Relaxed surfaces of MoTiTa6P8 (Cmm2)

Miller indices refer to the conventional cell with roughly a = 6.6 Å, b = 6.6 Å, c = 11.2 Å. A slab's termination, or an adsorbate's site, needn't be the most stable one. Unless it was free, the lattice is the bulk crystal's, which may come from another functional.

A (001) slab with H added as an adsorbate (HMo2P16Ta12Ti2), relaxed in RPBE with the first 20 atoms held:
33
Lattice="4.709 4.721 0 -4.7329 4.721 0 0 0 24.4414" pbc="T T F"
P 1.178 1.181 6.173
P -1.19 3.54 6.173
P 3.531 3.54 6.173
P 1.166 5.902 6.173
Ta -1.181 1.178 7.151
Ta -3.552 3.543 7.151
Ta 1.169 3.543 7.151
Ta -1.193 5.899 7.151
P 0 0 9.09
P -2.366 2.36 9.071
P 2.355 2.36 9.071
P -0.012 4.721 9.09
Ta -0.006 2.36 10.041
Ta -2.372 4.721 10.041
Ta 2.349 4.721 10.041
Ta -0.018 7.081 10.041
P -1.18 1.177 11.959
P -3.553 3.544 11.959
P 1.168 3.544 11.959
P -1.192 5.898 11.959
Ta 1.173 1.187 12.935
Ta -1.185 3.532 12.931
Ta 3.525 3.545 12.935
Ta 1.174 5.897 12.931
P -2.339 4.777 14.821
P -0.074 7.048 14.821
P -0.042 2.319 14.935
P 2.39 4.757 14.935
Mo -0.008 4.717 15.465
Ti 2.333 2.382 15.606
Mo -4.645 4.633 15.587
Ti -2.502 2.496 15.684
H -3.678 3.669 16.865

A (001) slab with H added as an adsorbate (HMo2P16Ta12Ti2), relaxed in RPBE with the first 20 atoms held:
33
Lattice="4.709 4.721 0 -4.7329 4.721 0 0 0 24.4414" pbc="T T F"
Ti -2.366 2.36 6.331
Ti 2.355 2.36 6.331
Mo 0 0 6.438
Mo -0.012 4.721 6.438
P -0.006 2.36 7.065
P -2.372 4.721 7.065
P 2.349 4.721 7.065
P -0.018 7.081 7.065
Ta 1.184 1.187 9.023
Ta -1.196 3.533 9.023
Ta 3.525 3.533 9.023
Ta 1.173 5.908 9.023
P -1.18 1.177 9.983
P -3.553 3.544 9.983
P 1.168 3.544 9.983
P -1.192 5.898 9.983
Ta -0.006 2.36 11.901
Ta -2.372 4.721 11.901
Ta 2.349 4.721 11.901
Ta -0.018 7.081 11.901
P 0.002 0.003 12.881
P 2.352 2.358 12.878
P -0.012 4.721 12.863
P 2.342 7.081 12.86
Ta -1.183 1.228 14.782
Ta -3.503 3.542 14.782
Ta 1.124 3.539 14.781
Ta -1.198 5.855 14.781
P 3.531 3.542 15.725
P 1.176 1.181 15.804
P -1.19 3.542 15.83
P 1.164 5.902 15.771
H 3.532 3.54 17.147
